Relaxed structures from a DFT study of the reaction MoOCl4* → MoOCl3* + Cl* on Mo(110) precovered with 5.3 NH per nm²

They can include metastable forms and reference structures, such as a clean host or a free molecule. Learned potentials proposed many of the starting structures, and made any amorphous part.

A slab (H6Mo64N6), relaxed in rev-vdW-DF2 with the first 32 atoms held:
76
Lattice="10.9074 0 0 -3.6358 10.2836 0 0 0 25" pbc="T T F"
Mo 0 0 6
Mo 2.727 0 6
Mo 5.454 0 6
Mo 8.181 0 6
Mo -0.909 2.571 6
Mo 1.818 2.571 6
Mo 4.545 2.571 6
Mo 7.272 2.571 6
Mo -1.818 5.142 6
Mo 0.909 5.142 6
Mo 3.636 5.142 6
Mo 6.363 5.142 6
Mo -2.727 7.713 6
Mo 0 7.713 6
Mo 2.727 7.713 6
Mo 5.454 7.713 6
Mo 0.909 1.285 8.226
Mo 3.636 1.285 8.226
Mo 6.363 1.285 8.226
Mo 9.089 1.285 8.226
Mo 0 3.856 8.226
Mo 2.727 3.856 8.226
Mo 5.454 3.856 8.226
Mo 8.181 3.856 8.226
Mo -0.909 6.427 8.226
Mo 1.818 6.427 8.226
Mo 4.545 6.427 8.226
Mo 7.272 6.427 8.226
Mo -1.818 8.998 8.226
Mo 0.909 8.998 8.226
Mo 3.636 8.998 8.226
Mo 6.363 8.998 8.226
Mo 0.908 5.112 10.438
Mo 3.613 5.18 10.424
Mo 2.747 7.69 10.402
Mo 8.174 7.712 10.434
Mo 7.269 10.277 10.444
Mo 8.189 0.021 10.453
Mo -0.902 2.56 10.472
Mo 1.814 2.558 10.476
Mo 4.542 2.574 10.477
Mo 7.281 2.573 10.517
Mo -1.793 5.125 10.471
Mo 6.346 5.159 10.462
Mo 0.033 7.681 10.489
Mo 5.436 7.729 10.468
Mo 1.857 10.245 10.472
Mo -0.883 10.263 10.461
Mo 3.737 1.158 12.642
Mo 5.329 3.989 12.621
Mo -1.035 6.447 12.63
Mo 7.235 6.443 12.575
Mo 4.362 6.523 12.634
Mo 1.032 8.929 12.609
Mo -1.738 8.978 12.591
Mo 6.495 8.982 12.589
Mo 0.996 1.208 12.674
Mo 6.348 1.39 12.725
Mo 2.77 3.758 12.65
Mo 8.092 3.872 12.726
Mo 1.695 6.162 12.678
Mo 3.822 9.177 12.677
Mo 9.255 1.27 12.759
Mo -0.08 3.807 12.773
N 2.683 7.73 13.713
N 2.379 2.178 13.926
N 6.57 3.065 13.938
N 7.719 0.446 13.992
N 9.418 2.945 14.019
N 0.208 5.511 13.987
H 2.672 7.745 14.743
H 7.76 0.472 15.017
H 2.354 2.18 14.951
H 9.357 2.934 15.045
H 6.652 3.031 14.96
H 0.126 5.538 15.01
